Relaxed structures: amorphous SiO2/HfO2 with an oxide layer of 50% In and 50% Lu

Each slab has the added oxide between SiO2 below and HfO2 above. Learned potentials melted, quenched and relaxed it. DFT then relaxed only its middle, for up to 12 steps.

A slab (Hf24In4Lu4O108Si24), relaxed in r2SCAN:
164
Lattice="10.5 0 0 0 10.5 0 0 0 29" pbc="T T F"
O 2.17 0.05 5.228
O 9.89 1.242 5.187
O 4.675 0.869 5.253
O 7.197 1.579 5.43
O 4.207 8.718 5.59
O 5.341 3.475 5.708
Si 0.76 0.581 5.88
Si 3.661 10.243 5.858
Si 5.706 1.906 5.973
O 4.379 6.017 5.967
O 2.787 3.875 6.07
Si 8.631 1.666 6.181
Si 4.265 4.461 6.422
Si 4.683 7.5 6.58
O 0.191 9.733 6.587
O 0.354 4.46 6.738
O 1.183 1.843 6.806
O 8.65 3.185 6.77
O 6.298 7.531 6.842
Si 1.56 3.396 7.017
O 8.454 5.859 7.144
O 8.646 0.603 7.423
Si 9.352 4.511 7.373
O 3.704 10.429 7.483
O 5.608 1.663 7.59
Si 7.62 7.162 7.729
O 8.622 8.437 7.726
Si 9.533 9.768 7.73
O 3.813 7.754 7.936
O 4.452 4.374 8.046
Si 4.726 0.668 8.513
O 2.054 3.38 8.562
O 9.582 4.357 8.969
O 5.666 9.859 9.057
Si 3.321 4.271 9.16
O 6.975 7.308 9.223
O 10.043 10.003 9.26
O 2.808 5.806 9.429
Si 3.403 7.315 9.412
O 3.967 1.229 9.822
Si 6.06 8.501 9.937
O 0.077 6.521 9.994
O 2.156 8.144 9.997
Si 9.873 5.098 10.363
O 4.673 7.652 10.351
O 1.611 0.356 10.53
O 3.816 3.801 10.575
Si 0.154 10.195 10.736
Si 1.016 7.455 10.916
Si 3.039 0.837 11.111
O 0.27 4.105 11.216
O 8.555 5.606 11.237
O 6.646 8.88 11.364
O 0.192 8.73 11.477
O 9.835 0.621 11.828
Lu 2.2 4.087 11.82
O 3.736 10.191 12.049
O 1.614 6.527 12.137
O 2.709 1.969 12.276
Si 8.222 5.714 12.793
Lu 5.342 9.106 12.946
O 6.801 4.912 13.025
Si 10.127 0.616 13.424
O 6.276 0.385 13.555
O 7.922 7.149 13.614
O 9.401 5.119 13.719
O 0.973 10.407 13.84
O 1.694 4.273 13.88
In 0.608 6.213 13.944
In 2.911 0.431 13.98
O 10.145 2.243 14.013
O 8.947 10.45 14.326
Si 6.335 4.438 14.47
O 5.482 7.341 14.524
Si 6.155 1.381 14.743
O 6.993 2.92 14.697
Si 0.858 3.148 14.659
O 4.803 4.394 14.846
O 3.751 9.231 14.759
Si 7.001 7.11 14.964
O 4.602 1.689 15.081
O 1.987 2.137 15.279
O 1.381 7.327 15.374
O 7.034 5.496 15.611
Lu 3.458 7.346 15.677
In 8.841 2.873 15.939
O 0.122 4.012 15.859
Hf 3.584 3.234 16.011
O 6.951 0.9 16.091
O 7.504 8.168 16.112
Hf 8.606 10.045 16.192
O 2.764 5.026 16.289
O 9.772 1.196 16.756
O 7.592 3.116 17.632
Hf 1.289 4.978 17.634
O 2.354 2.947 17.71
O 4.906 3.086 17.685
O 5.109 6.785 17.699
O 2.536 7.05 17.727
O 9.867 9.39 17.672
Lu 6.176 4.899 17.88
O 1.989 10.19 17.896
O 10.457 6.548 17.956
O 7.488 10.197 18.029
O 4.922 10.285 17.988
Hf 0.946 1.475 18.109
In 6.196 8.52 18.132
Hf 6.331 1.396 18.239
O 10.43 3.331 18.22
Hf 1.082 8.369 18.228
O 7.817 5.132 19.156
O 2.491 4.966 19.312
Hf 3.611 3.177 19.441
Hf 8.885 3.329 19.428
Hf 3.73 6.738 19.395
O 7.83 8.155 19.415
Hf 3.522 10.207 19.446
Hf 9.142 6.613 19.509
Hf 8.907 10.046 19.466
O 7.792 1.508 19.641
O 10.322 1.133 19.749
O 2.476 1.474 19.681
O 5.007 4.901 19.791
O 2.474 8.438 19.753
O 5.045 1.548 19.872
O 4.983 8.398 19.915
O 10.339 8.427 19.936
O 10.182 4.917 20.056
O 3.874 3.158 21.565
O 9.125 3.152 21.561
O 3.867 6.667 21.569
O 9.119 6.662 21.562
O 3.865 10.165 21.566
O 9.116 10.162 21.56
O 1.153 3.159 21.754
O 6.402 3.16 21.753
O 1.145 6.661 21.761
O 6.394 6.662 21.763
O 1.143 10.162 21.76
O 6.393 10.161 21.762
Hf 0.031 1.411 22.046
Hf 5.281 1.412 22.049
Hf 0.036 4.907 22.045
Hf 5.285 4.909 22.05
Hf 0.03 8.412 22.047
Hf 5.278 8.413 22.055
Hf 2.618 3.159 23.148
Hf 7.87 3.156 23.145
Hf 7.869 6.659 23.147
Hf 7.866 10.16 23.147
Hf 2.616 6.662 23.151
Hf 2.614 10.163 23.151
O 3.909 1.412 23.523
O 9.159 1.406 23.52
O 3.913 4.91 23.519
O 9.164 4.906 23.513
O 3.908 8.417 23.527
O 9.16 8.412 23.517
O 1.467 1.415 23.575
O 6.719 1.413 23.575
O 1.472 4.909 23.574
O 6.725 4.908 23.575
O 1.467 8.412 23.574
O 6.72 8.411 23.577

A slab (Hf24In4Lu4O108Si24), relaxed in r2SCAN:
164
Lattice="10.5 0 0 0 10.5 0 0 0 29" pbc="T T F"
O 2.688 8.373 5.165
O 5.634 8.903 5.205
O 8.114 7.74 5.262
O 8.917 5.226 5.497
O 0.233 7.231 5.487
O 9.83 2.774 5.71
O 2.514 5.866 5.835
O 7.098 3.295 5.914
Si 9.237 6.753 5.925
Si 4.132 8.754 5.867
O 1.936 1.716 5.986
Si 1.753 7.309 6.013
Si 7.04 8.724 6.009
O 4.581 2.198 6.175
Si 8.638 3.799 6.211
O 4.945 4.82 6.156
O 7.721 10.191 6.228
Si 0.407 1.832 6.537
O 3.812 10.216 6.475
O 10.269 0.332 6.581
Si 5.612 3.394 6.579
Si 3.354 1.25 6.686
Si 3.883 5.871 6.73
O 4.424 7.41 6.755
Si 8.854 0.055 7.341
O 9.16 6.843 7.548
O 6.888 8.104 7.531
O 1.863 7.658 7.632
O 8.757 3.938 7.838
O 0.353 2.418 8.075
O 8.46 1.379 8.191
O 5.71 3.415 8.183
O 3.043 1.366 8.255
O 3.432 5.638 8.285
Si 8.254 7.881 8.402
O 9.001 9.326 8.385
Si 9.342 2.672 8.669
Si 2.546 6.866 8.91
O 3.483 7.979 9.627
Si 3.613 1.574 9.725
Si 5.506 3.676 9.749
O 5.059 0.83 9.818
O 7.987 7.469 9.907
O 3.928 3.191 10.102
O 5.675 5.234 10.126
O 1.611 6.19 10.078
O 9.371 2.754 10.234
O 6.471 2.735 10.666
O 2.679 1.049 10.944
Si 5.957 1.256 11.139
Si 3.498 8.159 11.242
O 9.972 6.861 11.437
Si 1.059 6.808 11.546
Si 8.455 7.397 11.462
O 7.021 0.183 11.608
Si 5.713 5.894 11.618
O 1.913 8.192 11.66
O 4.134 9.525 11.724
Si 9.719 3.139 11.766
O 4.418 6.895 11.763
O 0.828 3.32 11.896
O 7.19 6.488 12.018
Lu 2.717 4.282 12.065
Si 3.554 0.436 12.226
O 8.679 4.238 12.215
O 4.858 1.41 12.349
O 8.517 8.771 12.274
O 5.532 4.758 12.723
O 1.642 5.918 12.736
O 9.522 1.816 12.777
Si 7.314 9.686 12.912
O 6.169 8.733 13.418
O 2.676 0.416 13.543
Lu 1.151 1.862 13.832
O 2.728 3.28 13.783
Hf 7.425 4.756 13.781
O 7.91 0.183 14.062
O 8.958 5.961 14.145
Si 8.605 1.642 14.181
O 7.589 2.866 14.38
O 3.354 8.429 14.552
In 5.182 7.341 14.724
O 3.805 5.732 15.127
In 2.072 6.911 15.13
O 9.814 1.677 15.258
O 6.484 5.694 15.345
In 3.796 10.222 15.556
O 0.517 8.265 15.723
O 1.833 1.858 15.801
Lu 3.003 3.84 15.778
In 9.38 6.929 15.795
O 1.126 5.149 15.888
O 5.478 8.888 16.11
O 4.869 1.371 16.229
Hf 0.298 1.95 17.102
O 9.759 3.729 17.357
O 7.756 7.129 17.37
O 2.612 10.007 17.353
Lu 6.209 5.368 17.526
O 2.265 6.989 17.528
O 7.617 10.493 17.563
O 10.434 10.499 17.554
O 6.999 3.322 17.652
O 10.237 6.875 17.699
Hf 0.954 8.743 17.733
Hf 6.125 1.481 17.771
O 1.828 3.328 17.758
Hf 6.423 8.743 17.805
Hf 0.724 5.106 17.946
O 4.193 4.812 18.148
O 5.236 7.201 18.467
O 5.239 10.125 18.654
O 4.563 1.964 18.962
Hf 8.947 0.031 19.125
Hf 3.387 0.059 19.145
O 9.858 1.864 19.052
Hf 8.55 3.469 19.078
Hf 3.43 6.773 19.069
Hf 3.221 3.357 19.217
Hf 8.818 6.967 19.218
O 10.051 8.727 19.295
O 9.859 5.136 19.467
O 7.338 5.292 19.507
O 7.405 1.644 19.632
O 2.112 5.204 19.63
O 7.512 8.648 19.633
O 2.417 8.67 19.555
O 2.14 1.599 19.66
O 3.34 3.44 21.273
O 8.591 3.432 21.276
O 3.346 6.932 21.273
O 8.595 6.934 21.273
O 3.345 10.43 21.276
O 8.594 10.431 21.275
O 0.815 3.433 21.471
O 6.066 3.433 21.47
O 0.821 6.935 21.465
O 6.07 6.934 21.473
O 0.819 10.434 21.471
O 6.069 10.432 21.467
Hf 1.931 1.684 21.76
Hf 7.183 1.683 21.759
Hf 1.934 5.184 21.757
Hf 7.182 5.183 21.759
Hf 1.938 8.684 21.759
Hf 7.187 8.683 21.76
Hf 4.595 3.433 22.857
Hf 9.845 3.432 22.859
Hf 4.599 6.933 22.859
Hf 9.852 6.933 22.855
Hf 4.602 10.431 22.857
Hf 9.849 10.431 22.859
O 3.305 1.689 23.228
O 8.554 1.684 23.232
O 3.303 5.186 23.234
O 8.555 5.186 23.23
O 3.311 8.682 23.233
O 8.561 8.684 23.233
O 0.495 1.682 23.286
O 5.745 1.681 23.282
O 0.496 5.184 23.28
O 5.744 5.182 23.284
O 0.502 8.682 23.282
O 5.752 8.684 23.285

A slab (Hf24In4Lu4O108Si24), relaxed in r2SCAN:
164
Lattice="10.5 0 0 0 10.5 0 0 0 29" pbc="T T F"
O 8.064 9.692 5.203
O 6.904 7.275 5.444
O 8.141 2.042 5.644
O 1.685 6.778 5.714
O 9.667 7.594 5.718
O 1.143 9.414 5.707
O 4.306 6.373 5.84
Si 8.178 8.204 5.908
O 1.596 1.596 6.021
O 2.412 4.269 6.082
Si 8.206 0.493 6.197
Si 0.683 7.931 6.242
O 10.346 3.455 6.396
Si 2.838 5.842 6.367
Si 5.647 7.048 6.496
Si 0.858 0.258 6.589
O 9.749 0.4 6.712
Si 1.409 3.101 6.654
Si 8.802 3.103 6.721
O 8.108 4.556 6.895
O 5.395 8.51 7.225
O 6.993 0.261 7.292
O 7.948 8.412 7.528
O 6.148 6.028 7.644
O 0.767 7.976 7.872
O 2.857 6.079 7.961
Si 6.639 9.309 7.961
O 8.52 2.298 8.117
O 1.36 10.481 8.112
O 1.627 2.932 8.242
Si 7.375 5.182 8.213
Si 2.489 4.433 8.753
Si 0.899 9.18 8.963
Si 7.226 2.361 9.147
O 6.852 3.969 9.146
O 8.553 5.907 9.099
O 5.671 1.808 9.168
O 3.799 3.655 9.283
O 6.476 9.373 9.525
O 9.935 9.674 9.646
O 1.502 5.046 9.825
Si 4.316 2.244 9.954
O 3.315 0.965 10.067
O 2.029 9.092 10.142
O 7.867 1.37 10.3
Si 9.177 0.291 10.566
Si 8.897 5.483 10.635
O 9.13 3.857 10.681
O 10.29 1.431 10.959
Si 2.929 10.17 11.02
O 10.269 6.064 11.332
Si 1.162 5.201 11.379
O 7.601 5.964 11.433
O 4.63 2.646 11.491
In 6.337 9.287 11.515
Si 10.036 2.888 11.63
O 4.246 9.563 11.745
O 8.4 10.066 11.812
O 0.901 3.695 11.966
O 5.132 5.382 12.183
O 2.423 5.781 12.16
O 1.954 0.139 12.277
Si 6.517 6.149 12.608
O 6.107 7.706 12.739
O 9.252 2.664 13.023
Lu 7.586 1.214 13.093
Si 4.549 2.731 13.089
Si 3.757 5.537 13.066
O 6.08 2.679 13.582
O 3.678 1.51 13.703
O 3.681 3.994 13.726
Si 2.283 0.665 13.763
O 6.378 10.123 13.82
O 7.178 5.703 13.986
O 3.857 6.699 14.107
Lu 4.66 8.591 14.318
O 1.258 1.621 14.546
O 2.705 9.926 14.777
In 10.002 2.831 14.997
O 8.277 1.355 15.113
O 8.578 8.065 15.632
O 0.791 8.306 15.6
Lu 6.747 2.991 15.684
In 7.52 9.848 15.686
Lu 2.842 2.864 15.939
O 8.661 4.261 15.887
Hf 7.318 6.377 15.855
O 6.006 8.043 15.886
O 0.928 4.067 15.964
O 5.819 4.846 16.114
Si 2.118 9.026 16.09
O 4.905 1.85 16.154
O 3.435 8.156 16.365
Hf 9.996 8.046 17.124
O 8.849 6.297 17.296
O 1.7 1.93 17.395
O 9.348 10.001 17.366
Hf 10.149 4.719 17.451
O 1.598 9.774 17.485
O 6.767 10.369 17.555
O 0.795 6.474 17.737
O 9.631 2.711 17.818
O 6.674 2.916 17.862
O 3.89 3.342 17.947
O 6.46 6.519 17.853
Hf 4.9 7.978 17.897
Hf 5.325 4.708 18.046
O 4.316 9.929 17.959
Hf 0.058 0.945 18.088
Hf 5.174 1.248 18.095
O 3.872 6.089 18.168
O 8.941 8.148 19.084
Hf 2.157 6.575 19.25
Hf 7.811 9.888 19.238
In 2.378 2.804 19.289
Hf 8.045 2.813 19.342
O 8.95 4.699 19.267
Hf 7.855 6.466 19.321
Hf 2.716 9.9 19.328
O 9.026 1.016 19.533
O 3.725 1.202 19.533
O 3.624 8.102 19.48
O 1.358 4.643 19.601
O 6.412 8.271 19.671
O 1.143 0.948 19.764
O 6.497 1.177 19.762
O 6.389 4.717 19.776
O 1.171 8.267 19.773
O 2.35 2.92 21.397
O 7.606 2.917 21.405
O 2.355 6.416 21.397
O 7.606 6.41 21.402
O 2.35 9.914 21.396
O 7.6 9.92 21.404
O 5.076 2.916 21.591
O 10.326 2.921 21.601
O 5.078 6.416 21.599
O 10.327 6.42 21.594
O 5.074 9.919 21.599
O 10.32 9.917 21.589
Hf 0.936 1.167 21.877
Hf 6.191 1.169 21.888
Hf 0.941 4.671 21.883
Hf 6.193 4.666 21.885
Hf 0.94 8.17 21.879
Hf 6.189 8.168 21.885
Hf 3.603 2.916 22.981
Hf 8.854 2.917 22.992
Hf 3.602 6.415 22.985
Hf 8.856 6.417 22.987
Hf 3.6 9.916 22.984
Hf 8.854 9.916 22.986
O 2.304 1.167 23.35
O 4.745 1.171 23.409
O 7.557 1.171 23.364
O 9.998 1.162 23.405
O 2.305 4.672 23.36
O 4.747 4.662 23.404
O 7.557 4.666 23.363
O 10 4.672 23.41
O 2.307 8.168 23.354
O 4.748 8.166 23.41
O 7.559 8.166 23.355
O 10.001 8.169 23.407

A slab (Hf24In4Lu4O108Si24), relaxed in r2SCAN:
164
Lattice="10.5 0 0 0 10.5 0 0 0 29" pbc="T T F"
O 3.106 8.949 5.084
O 0.48 10.253 5.113
O 5.95 8.423 5.235
O 4.925 0.256 5.564
O 8.492 9.428 5.671
O 8.967 1.576 5.813
Si 4.584 9.181 5.762
Si 1.683 9.349 5.807
O 7.892 6.78 5.91
Si 9.61 0.079 5.991
Si 7.364 8.308 6.079
O 0.907 7.991 6.2
O 6.48 2.259 6.327
O 8.209 4.13 6.503
O 10.202 5.732 6.622
Si 8.014 2.541 6.735
Si 5.309 1.259 6.768
Si 8.597 5.654 6.854
O 3.987 2.076 7.137
O 2.145 10.183 7.119
Si 0.682 6.831 7.278
O 4.511 8.769 7.356
O 10.131 0.107 7.549
O 2.105 6.207 7.65
O 7.072 8.589 7.662
O 5.833 0.377 8.031
Si 1.116 0.447 8.112
O 1.533 2.036 8.097
O 8.243 2.182 8.307
Si 3.064 2.583 8.335
Si 5.747 9.278 8.301
O 3.358 4.165 8.403
O 8.265 6.064 8.404
O 0.012 7.313 8.683
Si 2.675 5.5 8.97
Si 9.182 6.87 9.45
O 1.47 0.032 9.653
O 3.496 1.813 9.696
O 9.976 3.224 9.734
O 5.793 8.767 9.843
Si 8.563 2.442 9.874
O 1.41 4.924 9.853
O 8.452 8.209 9.97
O 3.441 6.444 10.052
O 8.806 0.924 10.496
Si 2.463 0.934 10.585
Si 0.058 4.455 10.562
O 9.557 5.794 10.608
O 7.555 3.341 10.774
Si 7.049 8.361 10.79
O 2.082 8.333 11.449
O 1.615 1.885 11.631
Si 3.037 7.057 11.553
O 3.328 0.279 11.826
O 7.154 7.058 11.761
O 7.296 9.597 11.848
Si 8.553 0.185 11.905
O 0.041 4.078 12.128
O 4.43 7.508 12.315
In 7.471 4.574 12.398
O 2.334 5.943 12.533
O 9.599 9.683 12.643
Si 2.643 1.418 12.868
O 8.238 1.381 12.914
O 10.419 7.415 13.029
In 1.15 9.175 13.043
O 5.551 5.271 13.115
Hf 0.542 5.569 13.3
Hf 8.435 7.754 13.327
O 3.583 2.556 13.399
Si 5.149 6.808 13.576
O 8.714 5.709 13.666
O 1.799 0.538 13.958
O 6.885 3.2 14.021
Si 7.471 1.705 14.272
O 6.461 7.572 14.253
In 4.863 3.76 14.387
O 6.254 0.734 14.62
O 4.155 6.707 14.9
O 0.617 5.278 15.227
O 1.254 8.715 15.199
O 9.004 7.941 15.321
O 8.579 1.576 15.482
O 3.588 4.299 15.866
O 3.722 1.379 16.136
O 6.93 5.133 16.14
Lu 9.114 5.761 16.096
Si 10.399 8.444 16.072
Lu 1.823 0.399 16.206
In 5.654 7.092 16.326
Hf 5.484 0.502 16.439
Lu 2.362 6.106 16.445
O 10.067 10.042 16.491
O 4.756 9.132 16.648
Si 8.787 0.562 16.747
O 7.451 10.197 17.015
O 0.197 7.206 17.053
O 5.735 2.476 17.334
Hf 3.548 3.07 17.456
O 1.773 1.944 17.674
Hf 6.806 4.206 17.949
O 2.1 4.614 17.938
O 9.135 1.464 18.005
O 3.634 7.133 18
O 8.76 5.02 18.098
O 6.596 6.995 18.112
O 2.031 9.929 18.121
O 4.975 4.707 18.345
O 5.224 0.207 18.495
Hf 3.812 9.111 18.557
Lu 7.054 9.097 18.911
O 8.816 8.122 19.323
O 3.51 2.547 19.526
Hf 1.788 1.018 19.557
O 7.184 2.797 19.594
Hf 5.071 6.343 19.648
Hf 8.809 6.288 19.727
Hf 1.708 4.394 19.821
O 5.191 8.332 19.788
Hf 5.529 1.637 19.859
Hf 9.138 1.846 19.935
O 0.433 2.787 19.91
O 10.464 0.305 20.241
O 6.952 5.516 20.213
O 7.095 0.288 20.301
O 0.1 5.466 20.267
O 3.411 10.478 20.271
O 3.427 5.352 20.362
O 1.771 1.402 21.932
O 5.272 1.401 21.936
O 8.772 1.402 21.936
O 5.272 6.649 21.939
O 1.773 6.653 21.941
O 8.776 6.653 21.938
O 1.776 4.126 22.131
O 5.274 4.123 22.132
O 8.775 4.126 22.136
O 1.775 9.374 22.134
O 5.275 9.373 22.13
O 8.774 9.374 22.132
Hf 0.025 5.241 22.423
Hf 3.525 5.24 22.421
Hf 7.025 5.238 22.421
Hf 0.023 10.489 22.417
Hf 3.526 10.487 22.416
Hf 7.026 10.489 22.419
Hf 1.775 2.651 23.518
Hf 5.274 2.651 23.522
Hf 8.774 2.651 23.522
Hf 1.773 7.903 23.526
Hf 5.274 7.902 23.522
Hf 8.774 7.902 23.523
O 0.024 1.356 23.889
O 3.524 1.355 23.887
O 7.025 1.355 23.893
O 0.027 3.796 23.946
O 3.524 3.797 23.946
O 7.023 3.796 23.948
O 0.023 6.607 23.897
O 3.526 6.606 23.894
O 7.025 6.606 23.892
O 0.024 9.05 23.945
O 3.526 9.048 23.947
O 7.023 9.047 23.947

A slab (Hf24In4Lu4O108Si24), relaxed in r2SCAN:
164
Lattice="10.5 0 0 0 10.5 0 0 0 29" pbc="T T F"
O 5.563 3.87 5.184
O 8.309 4.967 5.198
O 2.836 3.386 5.418
O 0.028 6.51 5.457
O 0.514 9.245 5.573
O 0.252 3.848 5.681
O 1.137 1.319 5.875
Si 7.028 4.199 5.885
Si 9.777 5.136 5.92
O 6.629 0.207 6.078
O 9.182 0.542 6.097
O 7.637 2.713 6.094
Si 4.324 3.213 6.06
O 4.456 1.588 6.188
Si 1.472 2.885 6.154
O 4.326 9.26 6.237
Si 0.607 7.782 6.287
Si 0.201 0.11 6.408
Si 5.103 0.162 6.63
Si 7.81 1.194 6.593
O 2.194 7.564 6.606
O 6.644 5.121 7.181
Si 3.623 8.075 7.176
O 4.559 6.758 7.39
O 4.365 4.037 7.482
O 9.522 5.233 7.507
O 10.154 7.907 7.611
O 1.792 2.909 7.746
Si 5.218 5.362 7.949
O 0.399 10.289 8.03
O 5.194 0.178 8.238
O 7.838 1.337 8.195
O 3.38 8.829 8.602
Si 10.381 8.952 8.843
O 2.604 0.828 9.064
Si 1.556 2.085 9.123
Si 9.161 5.16 9.074
Si 3.856 10.292 9.131
O 8.727 3.621 9.244
Si 8.813 2.016 9.336
O 10.451 1.787 9.398
O 5.384 5.405 9.547
O 9.045 9.354 9.648
O 7.889 5.977 9.707
O 10.451 5.668 9.922
O 0.86 8.201 9.895
O 2.089 3.006 10.339
Si 6.614 5.497 10.608
O 8.023 1.644 10.72
O 4.292 10.222 10.68
Si 0.35 6.953 10.861
Si 8.874 9.008 11.235
O 6.901 4.047 11.308
O 9.472 7.519 11.54
O 7.386 9.127 11.72
Si 7.75 2.778 11.848
Si 2.685 3.162 11.822
O 6.227 6.431 11.89
O 1.41 6.598 11.979
Si 3.876 0.214 12.14
O 3.634 4.403 12.118
O 9.855 10.039 12.069
O 9.252 3.266 12.248
O 3.459 1.777 12.261
O 2.692 9.78 12.735
O 1.387 3.386 12.823
O 5.151 0.063 13.134
O 6.901 2.265 13.13
Si 10.409 2.984 13.337
Lu 2.724 5.854 13.354
Lu 6.74 9.137 13.627
Si 10.025 10.347 13.632
In 6.095 5.584 13.709
O 10.425 1.413 13.789
Si 2.29 9.334 14.245
O 0.671 9.405 14.33
O 8.625 10.031 14.429
Hf 5.65 1.576 14.539
O 10.001 3.898 14.597
O 2.963 7.867 14.595
O 4.407 5.095 14.782
O 6.084 7.477 14.824
O 1.849 5.101 15.118
O 7.335 4.907 15.179
O 2.969 10.299 15.355
O 6.07 10.32 15.455
O 4.183 2.31 15.689
O 7.053 2.217 15.858
Hf 8.649 3.538 16
In 4.562 8.347 16.045
Hf 3.408 4.176 16.293
Lu 7.972 0.317 16.373
Hf 0.639 5.829 16.465
O 9.23 6.595 16.478
O 9.557 1.765 16.681
In 6.719 5.994 16.836
Hf 3.178 0.913 17.048
O 2.124 2.659 17.159
O 10.28 4.191 17.275
O 0.874 7.753 17.548
O 4.94 4.434 17.643
O 2.209 5.293 17.625
O 5.128 7.052 17.583
O 4.217 9.655 17.632
O 7.764 4.06 17.769
O 8.532 9.388 17.792
O 1.556 0.253 18.112
Hf 0.323 2.283 18.122
Hf 9.341 7.626 18.184
In 6.075 2.833 18.395
O 6.96 0.923 18.574
O 4.403 1.531 18.632
O 7.692 6.526 18.735
Hf 1.641 8.91 19.082
O 9.733 1.333 19.426
Lu 4.579 5.826 19.436
O 10.162 6.258 19.447
Hf 5.053 10.265 19.412
Hf 8.588 4.852 19.5
Hf 1.535 5.333 19.589
O 2.661 6.994 19.572
Hf 8.462 10.42 19.562
O 10.212 9.01 19.823
O 10.417 3.799 19.852
O 6.749 4.005 20.047
O 3.191 4.261 19.995
O 6.704 9.261 20.021
O 3.338 9.425 20.04
O 1.491 5.204 21.647
O 4.99 5.203 21.647
O 1.482 10.453 21.633
O 4.987 10.451 21.632
O 8.486 10.455 21.634
O 8.493 5.208 21.653
O 1.486 2.677 21.838
O 4.989 2.676 21.835
O 8.489 2.68 21.841
O 1.491 7.924 21.83
O 4.989 7.922 21.831
O 8.49 7.926 21.839
Hf 3.239 3.792 22.127
Hf 6.739 3.794 22.132
Hf 10.239 3.794 22.134
Hf 3.24 9.04 22.113
Hf 6.738 9.039 22.117
Hf 10.241 9.042 22.115
Hf 1.486 1.202 23.221
Hf 4.987 1.202 23.22
Hf 8.486 1.202 23.223
Hf 1.492 6.457 23.228
Hf 4.99 6.455 23.229
Hf 8.492 6.459 23.235
O 3.242 5.16 23.602
O 6.74 5.16 23.607
O 10.247 5.161 23.61
O 3.24 7.605 23.649
O 10.244 7.605 23.649
O 3.237 10.409 23.585
O 6.736 10.407 23.589
O 10.234 10.407 23.59
O 3.237 2.349 23.65
O 6.736 2.349 23.654
O 10.237 2.348 23.656
O 6.738 7.603 23.65

A slab (Hf24In4Lu4O108Si24), relaxed in r2SCAN:
164
Lattice="10.5 0 0 0 10.5 0 0 0 29" pbc="T T F"
O 8.124 0.929 5.177
O 7.974 6.078 5.321
O 0.269 1.223 5.449
O 9.106 3.44 5.378
O 7.489 8.835 5.394
O 5.513 0.102 5.49
Si 9.298 1.867 5.815
Si 7.098 10.354 5.839
O 2.879 0.58 5.989
O 4.642 2.486 6.082
Si 8.251 4.642 6.1
O 5.643 7.14 6.114
Si 7.268 7.373 6.075
O 6.774 4.021 6.299
O 4.247 4.987 6.336
O 1.047 9.253 6.254
Si 1.318 0.357 6.37
Si 4.408 0.924 6.374
O 2.831 7.26 6.433
Si 5.257 3.793 6.768
Si 4.265 6.544 6.757
Si 1.547 7.996 7.16
O 9.171 1.807 7.435
O 0.276 7.023 7.443
O 7.22 0.104 7.451
O 9.016 5.047 7.489
O 8.074 7.434 7.508
O 1.049 0.831 7.907
O 4.71 0.629 7.964
Si 9.333 6.546 8.063
O 5.75 8.758 8.267
O 5.366 3.629 8.381
O 4.401 6.579 8.379
Si 6.03 10.327 8.504
Si 10.263 1.562 8.588
O 2.059 8.61 8.568
O 2.837 3.448 8.941
Si 4.953 7.794 9.311
Si 4.321 3.558 9.648
O 9.403 0.785 9.742
O 0.732 2.433 9.66
O 9.367 6.627 9.677
Si 2.372 2.094 9.796
O 2.445 0.46 9.892
Si 2.483 9.353 9.909
O 6.465 0.144 9.999
O 3.971 8.778 10.145
O 5.83 7.135 10.466
O 3.811 2.328 10.661
O 4.857 4.687 10.652
O 7.491 5.315 10.97
O 1.493 8.824 11.062
Si 5.957 5.713 11.217
Si 8.804 6.317 11.198
Si 9.514 1.062 11.342
Si 6.646 0.009 11.592
O 9.257 2.583 11.776
O 9.812 5.227 11.921
O 8.283 0.113 11.963
O 0.349 0.471 12.03
O 8.497 7.574 12.135
O 5.978 1.361 12.18
O 6.068 9.261 12.341
Si 1.189 9.614 12.433
Si 9.333 3.917 12.734
O 5.63 5.872 12.813
O 2.63 10.067 13.038
O 0.426 8.743 13.511
Si 5.373 1.571 13.642
O 7.916 3.973 13.552
In 8.973 9.23 13.635
In 5.922 7.745 13.652
O 4.37 2.802 13.843
O 10.38 3.581 13.946
O 4.717 0.257 14.402
Si 3.407 9.764 14.414
Lu 5.92 4.264 14.48
O 4.023 8.254 14.556
O 9.517 0.543 14.83
O 6.498 1.927 14.753
O 7.566 8.327 14.82
Lu 8.521 2.442 15.098
O 5.854 6.3 15.539
In 0.462 4.815 15.557
O 2.6 10.377 15.682
Lu 0.76 1.11 15.985
O 9.373 6.027 15.985
O 2.399 5.07 16.053
In 3.638 6.76 16.147
Lu 4.216 1.795 16.222
O 4.979 3.737 16.312
Hf 7.687 6.921 16.285
O 10.1 2.992 16.53
O 7.563 3.758 16.59
O 1.912 7.867 16.59
O 2.327 2.501 16.684
O 0.826 0.038 17.803
O 4.336 8.161 17.821
O 7.357 8.176 17.795
O 4.117 0.222 17.92
O 7.135 0.43 17.862
O 4.106 5.548 17.949
Hf 2.414 9.173 17.856
Hf 2.539 4.067 18.026
Hf 5.936 4.262 18.006
O 7.54 5.688 18.044
Hf 9.054 4.018 18.076
O 0.577 4.933 18.101
Hf 5.872 9.446 18.403
O 4.421 2.949 18.615
O 9.582 2.317 19.036
O 7.25 3.163 19.08
O 2.189 7.741 19.343
O 2.039 2.444 19.37
O 9.546 7.664 19.413
Hf 0.535 1.027 19.545
Hf 7.754 1.284 19.502
Hf 3.817 1.349 19.614
Hf 0.569 6.418 19.558
Hf 4.148 6.751 19.586
Hf 7.717 6.926 19.617
O 5.881 8.014 19.897
O 5.775 0.283 20.028
O 2.449 5.244 19.981
O 9.263 5.191 19.988
O 5.732 5.374 19.959
O 2.346 10.432 20.005
O 9.301 0.029 20.076
O 0.57 1.183 21.669
O 4.07 1.19 21.665
O 7.57 1.19 21.667
O 0.574 6.433 21.672
O 4.07 6.441 21.67
O 7.569 6.442 21.672
O 0.572 3.907 21.863
O 4.071 3.915 21.866
O 7.574 3.916 21.86
O 0.57 9.157 21.854
O 4.071 9.163 21.867
O 7.57 9.164 21.866
Hf 2.319 10.277 22.147
Hf 9.321 10.279 22.148
Hf 2.321 5.028 22.155
Hf 5.822 5.032 22.151
Hf 9.324 5.03 22.154
Hf 5.82 10.28 22.153
Hf 7.571 2.446 23.25
Hf 0.57 2.439 23.254
Hf 4.069 2.442 23.251
Hf 0.571 7.694 23.252
Hf 4.07 7.692 23.256
Hf 7.57 7.695 23.257
O 2.319 1.147 23.619
O 9.319 1.149 23.62
O 5.817 1.152 23.622
O 2.323 6.399 23.626
O 5.819 6.401 23.625
O 9.321 6.401 23.625
O 2.318 3.589 23.683
O 5.823 3.592 23.675
O 9.321 3.591 23.68
O 2.315 8.842 23.678
O 5.821 8.843 23.684
O 9.324 8.844 23.677
